Relaxed structures from a DFT study of interstitial H near the interface of amorphous SiO2 on amorphous InGaZnO4 (model 2)

They can include metastable forms and reference structures, such as a clean host or a free molecule. Learned potentials proposed many of the starting structures, and made any amorphous part.

A periodic cell (Ga20HIn20O150Si35Zn20, charge -1), relaxed in r2SCAN:
246
Lattice="11 0 0 0 11 0 0 0 26.7144" pbc="T T T"
In 8.391 5.769 0.084
In 0.001 9.029 0.085
Zn 9.027 1.15 0.237
O 6.987 1.434 0.151
O 3.527 9.061 0.154
O 7.25 3.938 0.526
Zn 10.716 3.513 0.623
O 6.709 6.906 0.739
O 6.813 9.489 0.913
O 9.75 10.543 0.999
Zn 5.92 0.185 1.059
Ga 2.546 10.525 1.122
Zn 2.665 7.57 1.25
O 9.735 7.811 1.308
Zn 2.343 2.548 1.733
O 3.956 6.24 1.677
O 4.227 0.046 1.816
O 9.522 2.403 1.779
O 1.438 9.177 1.816
O 1.005 4.067 2.022
O 9.063 5.321 2.086
O 1.62 0.85 2.168
In 8.492 9.226 2.285
Zn 10.692 6.546 2.369
Zn 10.555 0.731 2.458
In 7.877 3.427 2.589
In 5.713 6.656 2.589
O 3.557 3.342 2.917
O 1.483 6.832 2.924
In 2.83 5.242 3.184
O 6.575 1.983 3.342
O 7.46 7.635 3.454
Ga 4.542 10.258 3.49
O 8.914 10.832 3.538
O 6.731 5.06 3.633
Ga 1.6 8.581 3.648
O 3.505 8.755 3.706
In 0.042 3.618 3.808
Ga 8.476 5.971 3.841
O 6.347 10.189 3.753
Zn 4.791 2.394 4.018
O 0.137 1.641 4.242
Zn 1.891 0.833 4.298
Ga 7.334 0.673 4.448
O 9.117 4.061 4.393
O 4.414 6.261 4.398
O 10.063 6.721 4.407
O 3.836 0.63 4.506
O 0.884 10.014 4.613
O 1.521 4.642 5.066
Zn 6.865 8.674 5.116
Zn 10.052 0.098 5.159
Ga 5.691 5.136 5.323
Ga 3.688 7.715 5.448
O 1.759 7.772 5.534
O 8.615 1.369 5.648
O 4.514 3.649 5.571
O 5.006 9.015 5.949
Ga 2.726 3.623 6.143
In 0.2 6.325 6.148
O 6.605 6.732 6.098
O 8.307 9.566 6.067
O 6.162 0.96 6.222
O 2.312 1.808 6.279
In 9.025 3.274 6.435
O 6.992 4.214 6.392
In 4.29 0.067 6.524
Ga 1.056 9.485 6.46
O 10.96 10.985 6.929
O 3.951 6.661 7.003
O 9.483 5.333 7.056
O 2.664 9.878 7.244
Zn 7.855 0.4 7.292
Zn 6.136 2.68 7.283
Ga 7.681 5.794 7.304
Ga 0.851 1.501 7.435
O 10.839 8.324 7.429
O 10.877 3.058 7.452
Zn 5.536 7.741 7.486
Ga 9.011 8.832 7.568
O 2.767 4.124 7.902
O 8.023 2.278 8.115
O 1.03 6.084 8.177
O 8.143 7.403 8.328
Ga 2.939 5.979 8.354
O 4.379 0.618 8.578
Zn 0.125 4.444 8.838
O 8.35 10.131 8.757
Zn 3.303 2.51 8.871
O 5.353 3.049 8.996
O 7.138 5.239 9.046
O 5.378 8.753 9.031
O 1.627 1.438 9.106
Ga 0.639 7.829 9.217
In 3.491 9.714 9.171
O 2.544 7.745 9.498
Ga 8.57 2.691 9.802
O 4.158 5.779 9.773
Ga 8.686 6.158 9.779
Ga 5.609 4.628 9.918
O 0.498 9.59 10.038
Zn 9.808 10.566 9.999
O 9.445 4.376 10.116
O 9.932 1.5 10.168
O 10.281 7.094 10.179
In 6.981 8.909 10.309
In 5.2 1.319 10.454
Ga 0.656 1.994 10.554
O 3.625 2.658 10.844
O 0.959 3.838 10.796
O 7.3 2.092 11.038
O 3.482 10.622 11.046
Ga 3.719 7.068 11.12
O 7.866 7.112 11.14
O 6.059 10.593 11.31
O 8.706 9.727 11.476
Ga 2.645 3.918 11.662
O 5.817 4.699 11.748
O 5.325 7.838 11.848
In 1.56 10.165 11.752
Zn 10.28 4.643 12.031
O 0.902 1.156 12.153
O 2.967 5.687 12.21
In 9.667 7.965 12.201
O 2.715 8.272 12.218
In 7.614 0.368 12.421
Zn 6.933 3.34 12.603
In 4.406 9.621 12.741
In 6.765 6.328 12.754
O 10.783 6.334 12.795
O 8.254 4.674 13.066
Zn 1.476 7.037 13.127
O 0.33 9.077 13.294
O 6.162 1.8 13.435
O 2.536 3.444 13.44
O 10.287 3.586 13.725
O 9.045 0.661 13.764
O 8.198 7.621 13.784
O 2.493 10.464 13.772
In 0.817 2.223 13.952
In 3.506 5.076 14.225
O 5.635 10.439 14.178
O 5.325 6.202 14.378
Si 1.18 9.863 14.474
Si 5.628 0.962 14.733
Si 9.019 4.334 14.66
O 0.2 0.063 14.998
O 2.24 6.529 15.042
H 8.03 5.41 15.141
Si 9.552 10.975 15.106
O 4.171 1.498 15.212
O 8.157 3.049 15.255
Si 8.28 8.048 15.346
O 8.983 9.5 15.365
O 4.127 8.228 15.614
Si 5.383 7.194 15.694
O 1.521 8.935 15.746
O 1.66 2.419 15.761
O 6.729 8.029 15.86
O 6.614 1.137 16.022
O 10.058 4.771 15.967
Si 2.604 7.779 16.026
Si 3.19 2.384 16.118
O 3.914 3.954 16.124
O 9.215 0.871 16.398
Si 7.991 1.925 16.386
O 9.132 7.207 16.418
O 5.1 6.191 16.933
Si 9.509 5.785 17.096
Si 4.676 4.713 17.4
O 2.596 7.521 17.613
O 3.223 1.951 17.669
O 8.052 2.507 17.899
O 5.951 3.888 17.862
O 8.248 5.174 17.947
O 10.61 6.154 18.238
O 0.791 0.783 18.407
Si 7.453 3.879 18.481
O 3.657 4.807 18.628
Si 2.065 1.775 18.776
Si 2.632 7.91 19.179
O 1.44 3.182 19.274
O 9.907 9.776 19.276
O 3.046 9.449 19.45
Si 10.9 0.055 19.562
Si 10.921 6.548 19.767
O 1.201 7.531 19.804
O 2.934 1.078 19.962
O 3.713 7.029 19.979
O 7.418 3.835 20.103
Si 3.853 5.436 20.115
O 9.972 1.141 20.355
O 9.769 7.439 20.507
Si 2.604 10.599 20.512
O 0.201 5.155 20.577
Si 9.347 8.996 20.631
O 1.006 10.501 20.623
Si 1.325 3.987 20.674
O 5.32 5.225 20.682
O 2.732 4.723 21.029
O 7.752 9.053 20.986
Si 6.543 4.424 21.336
Si 9.434 0.606 21.796
O 1.06 2.857 21.805
O 7.811 0.548 21.9
O 9.87 9.999 21.858
O 3.236 10.472 21.967
O 5.896 3.244 22.236
O 7.384 5.449 22.232
Si 7.285 10.022 22.234
O 5.693 9.881 22.33
O 10.068 1.546 22.942
Si 4.432 10.61 23.019
Si 0.5 2.274 23.192
O 4.894 1.11 23.377
O 9.643 4.986 23.408
O 8.817 7.4 23.372
Si 8.276 5.868 23.512
Si 5.329 2.639 23.603
O 7.881 9.744 23.725
O 1.402 1.213 24.041
O 3.973 3.372 24.177
O 0.507 3.491 24.239
O 0.954 6.019 24.288
Si 8.889 8.656 24.395
O 3.906 9.922 24.373
Si 10.798 4.901 24.508
O 6.481 2.817 24.744
O 3.23 7.362 24.812
O 7.56 5.622 24.91
O 10.331 9.145 24.852
Si 2.072 6.385 25.401
Si 4.011 8.674 25.384
O 5.594 8.34 25.461
Si 1.218 1.271 25.667
Si 3.477 3.526 25.71
O 8.169 8.175 25.797
O 2.773 4.966 25.908
O 10.241 4.914 26.052
O 10.794 1.836 26.197
O 2.391 2.371 26.251
O 1.546 10.814 26.275
Si 6.38 2.895 26.366
O 1.313 7.152 26.602
Si 6.748 8.26 26.558
O 4.776 3.173 26.657

A periodic cell (Ga20HIn20O150Si35Zn20, charge -1), relaxed in r2SCAN:
246
Lattice="11 0 0 0 11 0 0 0 26.7144" pbc="T T T"
In 10.95 9.045 0.039
In 8.434 5.849 0.136
O 6.979 1.52 0.174
O 3.484 9.049 0.152
Zn 9.005 1.18 0.253
Zn 10.711 3.532 0.633
O 7.205 4.041 0.631
O 6.724 6.963 0.755
O 6.771 9.541 0.899
Zn 5.888 0.245 1.009
O 9.715 10.55 0.991
Ga 2.509 10.518 1.101
Zn 2.63 7.558 1.237
O 9.682 7.798 1.252
O 3.945 6.236 1.639
Zn 2.348 2.535 1.738
O 4.201 0.064 1.773
O 9.515 2.424 1.794
O 1.384 9.179 1.793
O 1.021 4.065 2.018
O 9.098 5.338 2.118
O 1.602 0.845 2.153
In 8.45 9.241 2.274
Zn 10.682 6.598 2.372
Zn 10.543 0.734 2.451
In 7.882 3.447 2.634
In 5.711 6.637 2.567
O 3.556 3.34 2.92
O 1.482 6.843 2.914
In 2.829 5.243 3.156
O 6.572 1.997 3.357
Ga 4.538 10.285 3.445
O 7.451 7.651 3.457
O 8.903 10.836 3.534
Ga 1.585 8.606 3.624
O 6.745 5.082 3.66
O 3.493 8.785 3.667
In 0.044 3.633 3.801
O 6.335 10.197 3.756
Ga 8.479 5.999 3.856
Zn 4.795 2.419 4.036
O 0.136 1.656 4.228
Zn 1.893 0.852 4.291
O 4.431 6.28 4.34
O 9.131 4.083 4.413
O 10.06 6.773 4.401
O 3.841 0.645 4.484
Ga 7.327 0.679 4.454
O 0.875 10.039 4.59
Zn 10.054 0.117 5.139
O 1.518 4.664 5.068
Zn 6.84 8.673 5.128
Ga 5.676 5.173 5.35
Ga 3.684 7.73 5.383
O 1.755 7.804 5.509
O 8.62 1.382 5.644
O 4.504 3.681 5.577
O 4.987 9.006 5.952
In 0.206 6.337 6.126
O 6.594 6.747 6.143
O 8.28 9.569 6.081
O 6.176 0.968 6.214
O 2.302 1.839 6.244
Ga 2.723 3.649 6.152
In 9.026 3.284 6.447
O 6.988 4.223 6.402
Ga 1.049 9.493 6.434
In 4.315 0.059 6.49
O 3.933 6.594 6.868
O 10.945 10.983 6.911
O 9.496 5.348 7.027
O 2.646 9.952 7.207
Zn 7.88 0.394 7.289
Zn 6.157 2.677 7.292
Ga 7.706 5.805 7.312
Ga 0.863 1.485 7.401
O 10.829 8.317 7.398
O 10.875 3.034 7.471
Zn 5.439 7.705 7.526
Ga 8.998 8.818 7.566
O 2.763 4.116 7.936
O 8.042 2.262 8.133
O 1.039 6.068 8.147
Ga 2.972 5.989 8.293
O 8.146 7.401 8.377
O 4.402 0.661 8.542
Zn 0.223 4.405 8.826
O 8.355 10.118 8.764
Zn 3.332 2.491 8.875
O 5.378 3.059 9.012
O 7.298 5.136 9.038
O 5.348 8.803 9.033
O 1.661 1.386 9.065
In 3.447 9.803 9.144
Ga 0.66 7.819 9.16
O 2.586 7.768 9.29
O 4.483 5.983 9.473
Ga 8.606 2.692 9.813
Ga 8.744 6.141 9.811
Ga 5.71 4.66 9.861
O 0.559 9.604 9.944
Zn 9.828 10.5 9.992
O 9.93 1.445 10.201
O 9.509 4.354 10.167
O 10.323 7.11 10.188
In 6.991 8.884 10.3
In 5.239 1.317 10.444
Ga 0.675 1.911 10.503
O 0.987 3.73 10.744
O 3.647 2.618 10.875
Ga 3.818 7.137 10.852
O 3.505 10.706 11.031
O 7.348 2.155 11.091
O 7.87 7.038 11.188
O 6.121 10.618 11.293
O 2.778 5.75 11.514
O 8.719 9.678 11.486
Ga 2.716 3.958 11.598
O 5.865 4.731 11.698
In 1.569 10.114 11.714
O 5.353 7.872 11.789
Zn 10.534 4.587 11.906
O 2.753 8.316 11.929
O 0.951 1.095 12.119
In 9.625 7.888 12.26
In 7.702 0.391 12.389
Zn 1.543 6.897 12.62
Zn 6.848 3.376 12.653
In 4.396 9.62 12.687
O 10.786 6.24 12.767
In 6.607 6.378 12.803
O 0.287 9.023 13.161
O 2.391 3.698 13.391
O 6.26 1.763 13.478
O 10.278 3.44 13.615
O 8.002 4.695 13.578
O 9.084 0.631 13.818
O 8.141 7.51 13.839
O 2.474 10.268 13.79
In 0.929 2.143 13.861
H 2.486 6.835 13.957
O 5.614 10.397 14.151
O 5.139 6.218 14.386
Si 1.144 9.628 14.441
Si 9.123 4.077 14.601
In 2.975 5.254 14.623
Si 5.656 0.903 14.724
O 0.227 10.867 15.031
O 4.181 1.454 15.149
Si 9.584 10.881 15.133
O 8.935 9.426 15.345
Si 8.098 8.056 15.362
O 8.307 2.981 15.473
O 1.344 8.542 15.607
O 1.711 2.483 15.661
Si 5.237 7.18 15.706
O 6.525 8.136 15.749
O 9.834 5.01 15.755
O 3.938 8.141 15.76
O 6.627 1.059 16.035
Si 3.238 2.356 16.079
O 3.983 3.882 16.116
O 2.325 6.143 16.392
Si 2.491 7.733 16.429
O 9.239 0.73 16.463
Si 8.011 1.775 16.498
O 8.735 7.167 16.543
O 5.219 6.143 16.966
Si 9.399 5.819 17.105
Si 4.719 4.673 17.387
O 3.186 1.847 17.597
O 5.991 3.816 17.836
O 2.512 8.347 17.921
O 7.999 2.313 18.027
O 8.348 4.956 17.985
O 10.555 6.264 18.164
O 0.793 0.706 18.423
Si 7.445 3.74 18.537
O 3.715 4.687 18.632
Si 2.068 1.71 18.742
O 1.416 3.115 19.218
O 9.983 9.732 19.325
Si 2.608 8.032 19.487
Si 10.896 0.065 19.618
Si 10.861 6.533 19.742
O 2.983 1.058 19.905
O 3.719 6.953 19.898
O 1.177 7.444 19.95
Si 3.813 5.368 20.095
O 7.367 3.795 20.154
O 3.091 9.37 20.235
O 9.878 1.131 20.318
O 0.078 5.072 20.446
O 9.693 7.411 20.485
Si 1.243 3.944 20.602
Si 9.301 8.979 20.641
O 5.231 5.136 20.777
O 0.979 10.714 20.794
Si 2.586 10.783 20.801
O 7.69 9.072 20.947
O 2.618 4.725 20.967
Si 6.492 4.372 21.395
Si 9.36 0.61 21.774
O 0.983 2.835 21.757
O 7.739 0.564 21.857
O 9.797 9.999 21.863
O 3.207 0.084 22.236
Si 7.189 10.047 22.183
O 5.91 3.149 22.288
O 7.305 5.418 22.298
O 5.582 9.974 22.268
O 9.993 1.555 22.915
Si 0.433 2.271 23.162
Si 4.464 10.738 23.158
O 8.747 7.434 23.342
O 9.6 5.024 23.407
Si 8.231 5.897 23.538
Si 5.41 2.658 23.725
O 7.774 9.756 23.677
O 5.158 1.067 23.759
O 1.318 1.216 24.033
O 3.988 3.339 24.196
O 0.452 3.497 24.197
O 0.924 6.018 24.272
Si 8.821 8.703 24.353
O 3.865 9.88 24.37
Si 10.76 4.907 24.498
O 6.541 3.035 24.828
O 3.205 7.336 24.814
O 10.271 9.193 24.801
O 7.578 5.7 24.973
Si 2.034 6.371 25.395
Si 3.978 8.647 25.39
O 5.559 8.323 25.468
Si 1.175 1.277 25.658
Si 3.457 3.516 25.718
O 8.132 8.262 25.778
O 2.728 4.946 25.894
O 10.229 4.914 26.05
O 10.768 1.857 26.208
O 2.374 2.352 26.237
O 1.499 10.812 26.256
Si 6.374 3 26.441
O 1.273 7.151 26.586
Si 6.723 8.301 26.555
O 4.748 3.198 26.689

A periodic cell (Ga20HIn20O150Si35Zn20, net moment 1 μB), relaxed in r2SCAN:
246
Lattice="11 0 0 0 11 0 0 0 26.7144" pbc="T T T"
In 10.989 9.04 0.023
In 8.43 5.829 0.098
O 3.518 9.056 0.137
Zn 9.01 1.162 0.212
O 6.976 1.482 0.156
O 7.222 3.997 0.548
Zn 10.724 3.51 0.609
O 6.716 6.941 0.727
O 6.796 9.515 0.881
Zn 5.888 0.199 0.976
O 9.739 10.541 0.956
Ga 2.534 10.527 1.081
Zn 2.661 7.573 1.234
O 9.717 7.786 1.228
Zn 2.345 2.555 1.737
O 3.956 6.244 1.673
O 4.214 0.066 1.772
O 9.523 2.405 1.763
O 1.426 9.186 1.791
O 1.012 4.08 2.01
O 1.609 0.85 2.134
O 9.082 5.338 2.086
In 8.494 9.225 2.226
Zn 10.713 6.571 2.322
Zn 10.556 0.734 2.418
In 7.892 3.458 2.565
In 5.719 6.671 2.57
O 1.488 6.85 2.935
O 3.513 3.326 2.992
In 2.838 5.256 3.176
O 6.595 2.018 3.333
O 7.462 7.662 3.433
Ga 4.555 10.284 3.444
O 8.949 10.811 3.504
O 6.749 5.089 3.646
Ga 1.629 8.618 3.614
O 3.536 8.769 3.671
O 6.357 10.204 3.729
In 0.07 3.63 3.807
Ga 8.486 6.009 3.814
Zn 4.823 2.411 4.03
Zn 1.915 0.844 4.228
O 0.16 1.651 4.23
Ga 7.373 0.669 4.356
O 9.136 4.095 4.374
O 4.44 6.277 4.405
O 10.058 6.796 4.37
O 3.849 0.644 4.471
O 0.913 10.037 4.603
Zn 10.09 0.117 5.126
O 1.549 4.673 5.075
Zn 6.873 8.696 5.088
Ga 5.73 5.178 5.334
Ga 3.728 7.739 5.428
O 1.811 7.822 5.522
O 8.602 1.338 5.599
O 4.576 3.667 5.613
O 5.019 9.046 5.942
In 0.259 6.411 6.037
Ga 2.77 3.634 6.12
O 6.659 6.767 6.14
O 8.288 9.582 6.086
O 6.136 1 6.239
O 2.383 1.812 6.283
In 8.97 3.251 6.341
O 7.022 4.257 6.437
Ga 1.094 9.508 6.449
In 4.268 0.12 6.508
O 10.976 10.984 6.922
O 9.564 5.356 7.048
O 3.994 6.696 7.015
Zn 7.81 0.375 7.233
Zn 6.098 2.708 7.281
O 10.855 2.999 7.264
Ga 7.745 5.823 7.331
O 2.68 9.913 7.272
Ga 0.892 1.493 7.385
O 10.879 8.342 7.432
Zn 5.556 7.81 7.477
Ga 9.07 8.865 7.546
O 2.763 4.131 7.895
O 8.011 2.265 8.069
O 1.113 6.173 8.15
Zn 0.067 4.557 8.317
Ga 3.011 5.965 8.351
O 8.222 7.441 8.38
O 4.38 0.671 8.606
O 8.416 10.157 8.759
Zn 3.347 2.535 8.877
O 1.626 1.551 9.078
O 5.407 3.073 9.066
O 7.273 5.238 9.102
O 5.428 8.797 9.05
Ga 0.704 7.839 9.232
In 3.523 9.759 9.184
O 2.627 7.759 9.593
Ga 8.58 2.632 9.731
O 4.2 5.744 9.807
Ga 8.771 6.238 9.815
O 9.562 4.364 9.911
Ga 5.709 4.667 9.942
Zn 9.944 10.549 9.942
O 0.638 9.607 10.022
O 9.954 1.498 10.129
In 7.122 8.952 10.224
O 10.377 7.101 10.267
In 5.212 1.336 10.492
Ga 0.662 2.055 10.53
H 10.35 4.307 10.513
O 3.604 2.677 10.913
O 0.892 3.878 10.96
O 7.412 2.181 11.106
Ga 3.735 7.122 11.105
O 3.547 10.699 11.085
O 7.935 7.112 11.219
O 6.189 10.613 11.304
O 8.848 9.733 11.467
Ga 2.687 4.03 11.609
O 5.974 4.726 11.779
O 5.372 7.822 11.8
In 1.619 10.193 11.806
O 0.813 1.113 12.071
O 3.042 5.764 12.23
In 7.815 0.434 12.319
In 9.699 7.917 12.279
O 2.813 8.415 12.345
In 4.617 9.642 12.605
Zn 6.933 3.351 12.727
Zn 0.224 4.558 12.847
In 6.712 6.391 12.802
O 10.931 6.372 12.962
Zn 1.549 7.268 13.255
O 0.307 9.096 13.336
O 6.196 1.735 13.415
O 2.149 3.707 13.396
O 10.297 3.153 13.817
O 8.059 4.555 13.765
O 8.215 7.481 13.872
In 1.084 1.853 13.988
O 2.117 10.85 13.959
O 8.464 0.138 14.163
In 3.419 5.147 14.28
O 5.271 10.482 14.295
O 5.241 6.298 14.41
Si 0.955 9.94 14.595
Si 5.495 1.011 14.699
Si 9.144 3.848 14.765
O 4.086 1.792 15.039
O 2.16 6.585 15.116
O 10.877 0.027 15.168
Si 8.152 7.875 15.445
Si 9.291 10.657 15.411
O 8.355 2.761 15.659
Si 5.274 7.332 15.701
O 6.59 8.236 15.729
O 4.002 8.324 15.653
O 9.204 9.067 15.681
O 1.647 2.6 15.776
O 9.924 4.811 15.845
O 1.418 8.989 15.801
O 6.339 1.161 16.084
Si 3.181 2.531 16.144
Si 2.51 7.845 16.094
O 3.895 4.098 16.185
O 8.451 6.753 16.551
Si 7.772 1.629 16.651
O 8.814 0.402 16.75
O 5.092 6.344 16.974
Si 9.411 5.614 17.161
Si 4.717 4.852 17.438
O 3.239 1.964 17.642
O 2.532 7.556 17.664
O 6.045 4.059 17.792
O 8.565 4.669 18.148
O 10.547 6.285 18.105
O 7.687 2.169 18.168
O 0.784 0.815 18.383
Si 7.393 3.68 18.617
O 3.728 4.857 18.687
Si 2.066 1.801 18.752
O 1.444 3.219 19.217
Si 2.566 7.959 19.229
O 9.916 9.796 19.238
Si 10.877 0.095 19.542
O 2.987 9.493 19.482
Si 10.842 6.587 19.685
O 1.117 7.567 19.804
O 2.933 1.122 19.941
O 3.643 7.083 20.032
O 7.245 3.77 20.207
Si 3.805 5.495 20.182
O 9.921 1.172 20.309
O 0.111 5.16 20.431
O 9.669 7.453 20.415
Si 2.573 10.666 20.532
Si 1.255 4.016 20.619
Si 9.296 9.026 20.576
O 0.975 10.596 20.638
O 5.241 5.307 20.824
O 7.7 9.102 20.923
O 2.632 4.781 21.02
Si 6.435 4.434 21.435
O 0.981 2.889 21.748
Si 9.394 0.63 21.758
O 9.825 10.018 21.804
O 7.772 0.583 21.863
O 3.203 10.567 21.983
Si 7.242 10.056 22.189
O 5.771 3.241 22.285
O 7.342 5.425 22.289
O 5.65 9.919 22.294
O 10.042 1.551 22.909
Si 4.406 10.625 23.035
Si 0.471 2.288 23.155
O 8.778 7.423 23.335
O 9.634 5.016 23.399
O 4.89 1.091 23.493
Si 8.265 5.889 23.529
Si 5.27 2.639 23.671
O 7.85 9.769 23.672
O 1.382 1.233 24.008
O 3.907 3.365 24.217
O 0.489 3.499 24.207
O 0.947 6.022 24.28
Si 8.863 8.689 24.347
O 3.857 9.878 24.343
Si 10.788 4.907 24.498
O 6.439 2.886 24.775
O 3.231 7.324 24.82
O 10.313 9.168 24.792
O 7.581 5.661 24.943
Si 2.05 6.378 25.407
O 5.582 8.341 25.434
Si 3.996 8.651 25.368
Si 1.192 1.273 25.637
Si 3.435 3.529 25.751
O 8.154 8.231 25.761
O 10.246 4.913 26.046
O 2.721 4.961 25.953
O 10.77 1.838 26.166
O 1.524 10.81 26.236
O 2.36 2.359 26.265
Si 6.354 2.948 26.397
Si 6.738 8.282 26.528
O 1.294 7.168 26.596
O 4.741 3.192 26.697

A periodic cell (Ga20HIn20O150Si35Zn20, charge +1), relaxed in r2SCAN:
246
Lattice="11 0 0 0 11 0 0 0 26.7144" pbc="T T T"
In 8.4 5.768 0.079
In 10.995 9.021 0.062
Zn 9.023 1.152 0.236
O 6.988 1.441 0.18
O 3.537 9.037 0.165
O 7.245 3.944 0.545
Zn 10.736 3.503 0.605
O 6.708 6.888 0.739
O 6.804 9.468 0.899
Zn 5.891 0.147 0.973
O 9.744 10.537 0.989
Ga 2.545 10.507 1.104
Zn 2.665 7.555 1.245
O 9.734 7.804 1.297
Zn 2.356 2.535 1.726
O 3.95 6.223 1.694
O 4.224 0.048 1.792
O 9.554 2.409 1.802
O 1.439 9.165 1.814
O 1.026 4.071 2.011
O 9.079 5.323 2.093
O 1.618 0.835 2.16
Zn 10.707 6.545 2.34
In 8.492 9.223 2.256
Zn 10.568 0.713 2.437
In 7.895 3.435 2.58
In 5.714 6.652 2.58
O 3.491 3.299 3.02
O 1.475 6.823 2.956
In 2.82 5.23 3.178
O 6.601 2.007 3.365
O 7.457 7.638 3.446
Ga 4.552 10.251 3.456
O 8.933 10.814 3.532
O 6.747 5.066 3.636
Ga 1.618 8.584 3.631
O 3.525 8.74 3.699
O 6.354 10.188 3.747
In 0.043 3.59 3.77
Ga 8.486 5.989 3.823
Zn 4.818 2.378 4.019
Zn 1.913 0.822 4.245
O 0.158 1.63 4.262
Ga 7.363 0.66 4.402
O 9.145 4.075 4.407
O 4.42 6.239 4.424
O 10.047 6.751 4.434
O 3.848 0.614 4.485
O 0.912 10.005 4.616
Zn 10.078 0.094 5.139
O 1.521 4.633 5.084
Zn 6.866 8.681 5.091
Ga 5.731 5.14 5.312
Ga 3.703 7.702 5.446
O 8.615 1.345 5.639
O 4.582 3.626 5.62
O 1.784 7.772 5.552
O 5.007 9.009 5.948
Ga 2.76 3.603 6.107
In 0.246 6.319 6.093
O 6.636 6.745 6.117
O 8.28 9.582 6.081
O 6.149 0.968 6.222
O 2.355 1.79 6.285
In 9.016 3.246 6.4
O 7.049 4.247 6.396
In 4.283 0.065 6.496
Ga 1.082 9.472 6.454
O 10.96 10.952 6.926
O 9.55 5.314 7.145
O 3.951 6.681 7.053
Zn 6.103 2.714 7.192
Zn 7.824 0.407 7.257
Ga 7.734 5.818 7.302
O 2.673 9.886 7.272
Ga 0.865 1.472 7.39
O 10.854 3.004 7.427
O 10.851 8.302 7.424
Zn 5.549 7.755 7.464
Ga 9.047 8.855 7.537
O 2.788 4.091 7.878
O 8.001 2.283 8.128
O 1.054 6.093 8.202
Ga 2.95 5.908 8.351
O 8.202 7.432 8.352
O 4.405 0.641 8.577
Zn 10.94 4.516 8.638
O 8.355 10.152 8.749
Zn 3.307 2.469 8.826
O 5.409 3.109 8.955
O 5.394 8.765 9.012
O 1.642 1.401 9.067
O 7.154 5.29 9.051
Ga 0.604 7.794 9.199
In 3.527 9.737 9.17
O 2.511 7.784 9.6
Ga 8.581 2.716 9.794
Ga 8.666 6.185 9.813
Ga 5.619 4.679 9.88
O 4.085 5.731 9.863
O 0.395 9.538 9.996
Zn 9.788 10.607 10.003
O 9.932 1.522 10.144
O 9.454 4.394 10.181
In 7.049 9.037 10.17
In 5.346 1.419 10.333
O 10.294 7.038 10.263
Ga 0.672 1.976 10.485
O 3.714 2.647 10.795
O 1.044 3.782 10.839
O 7.364 2.183 11.132
Ga 3.506 7.114 11.134
O 7.793 7.186 11.142
O 3.37 10.567 11.062
O 6.047 10.668 11.23
O 8.681 9.736 11.518
Ga 2.758 3.91 11.617
O 6.001 4.776 11.726
In 1.452 10.044 11.694
O 5.106 7.973 11.783
Zn 10.628 4.616 11.931
O 0.837 1.03 12.034
In 9.615 7.921 12.202
O 2.911 5.675 12.265
O 2.588 8.269 12.391
In 7.548 0.371 12.451
In 6.4 6.61 12.601
Zn 6.941 3.428 12.674
In 4.28 9.727 12.747
O 10.689 6.245 12.893
Zn 1.387 6.979 13.251
O 0.211 9.052 13.27
O 2.727 3.314 13.368
O 6.214 1.92 13.54
O 10.547 3.286 13.669
H 8.397 5.508 13.828
O 8.12 7.166 13.812
O 2.276 10.617 13.828
In 1.202 1.877 13.85
O 8.295 4.519 13.859
O 8.769 0.473 13.998
O 5.604 10.524 14.094
In 3.428 4.991 14.287
O 5.237 6.171 14.352
Si 1.03 9.819 14.482
Si 5.613 1.016 14.751
Si 9.51 3.789 14.8
O 2.154 6.414 15.116
O 0.034 10.954 15.09
O 4.13 1.471 15.221
O 9.074 9.116 15.235
Si 9.412 10.7 15.217
Si 8.148 7.813 15.322
O 8.666 2.707 15.628
O 4.009 8.189 15.574
O 1.685 2.475 15.708
Si 5.277 7.186 15.658
O 6.59 8.098 15.681
O 1.416 8.825 15.681
O 10.127 4.815 15.9
Si 2.511 7.711 16.046
O 6.545 1.167 16.069
Si 3.196 2.376 16.165
O 3.961 3.92 16.159
O 8.687 6.844 16.467
O 8.963 0.307 16.641
Si 8.002 1.602 16.614
O 5.125 6.179 16.91
Si 9.509 5.643 17.166
Si 4.751 4.691 17.42
O 2.551 7.518 17.628
O 3.187 1.908 17.69
O 6.066 3.889 17.809
O 8.508 4.751 18.047
O 7.932 2.175 18.115
O 10.598 6.258 18.18
O 0.758 0.771 18.418
Si 7.474 3.645 18.589
O 3.736 4.76 18.643
Si 2.032 1.75 18.81
Si 2.62 7.908 19.203
O 1.425 3.177 19.261
O 9.88 9.755 19.282
O 3.04 9.442 19.465
Si 10.872 0.03 19.579
Si 10.9 6.564 19.759
O 1.189 7.527 19.825
O 2.902 1.066 19.992
O 3.716 7.01 19.953
Si 3.857 5.422 20.13
O 7.353 3.715 20.184
O 9.955 1.125 20.368
O 0.159 5.14 20.504
O 9.732 7.426 20.491
Si 2.583 10.581 20.54
Si 9.313 8.986 20.643
O 0.986 10.47 20.625
Si 1.294 3.985 20.663
O 5.314 5.219 20.717
O 2.696 4.734 21.007
O 7.72 9.046 20.994
Si 6.504 4.388 21.395
Si 9.415 0.593 21.815
O 1.025 2.869 21.799
O 7.793 0.539 21.915
O 9.849 9.983 21.863
O 3.207 10.457 21.993
O 7.384 5.411 22.243
Si 7.256 10.014 22.246
O 5.826 3.228 22.281
O 5.666 9.88 22.337
O 10.061 1.533 22.952
Si 4.406 10.593 23.043
Si 0.49 2.268 23.195
O 4.86 1.088 23.428
O 9.649 4.979 23.404
O 8.802 7.387 23.361
Si 8.277 5.851 23.516
Si 5.286 2.617 23.652
O 7.858 9.727 23.732
O 1.401 1.21 24.041
O 3.936 3.357 24.217
O 0.505 3.48 24.249
O 0.954 6.008 24.293
Si 8.878 8.641 24.386
O 3.882 9.893 24.389
Si 10.797 4.891 24.509
O 6.449 2.81 24.776
O 3.229 7.327 24.833
O 10.32 9.136 24.837
O 7.564 5.6 24.914
Si 2.059 6.366 25.418
Si 4.008 8.643 25.39
O 5.592 8.314 25.451
Si 1.21 1.255 25.666
Si 3.457 3.517 25.749
O 8.171 8.149 25.794
O 2.742 4.949 25.955
O 10.242 4.906 26.056
O 10.788 1.821 26.2
O 2.38 2.348 26.282
O 1.534 10.793 26.268
Si 6.365 2.898 26.396
Si 6.746 8.234 26.546
O 1.3 7.143 26.616
O 4.758 3.171 26.702
